Relaxed crystal structures

KZnGe (P63/mmc), relaxed in r2SCAN:
{"group": "P6_3/mmc", "cell": {"a": 4.236, "c": 10.672}, "sites": [["K", "2a", 0, 0, 0], ["Zn", "2d", "1/3", "2/3", 0.75], ["Ge", "2c", "1/3", "2/3", 0.25]]}

SrAlGe (P63/mmc), relaxed in r2SCAN:
{"group": "P6_3/mmc", "cell": {"a": 4.285, "c": 9.626}, "sites": [["Sr", "2a", 0, 0, 0], ["Al", "2d", "1/3", "2/3", 0.75], ["Ge", "2c", "1/3", "2/3", 0.25]]}
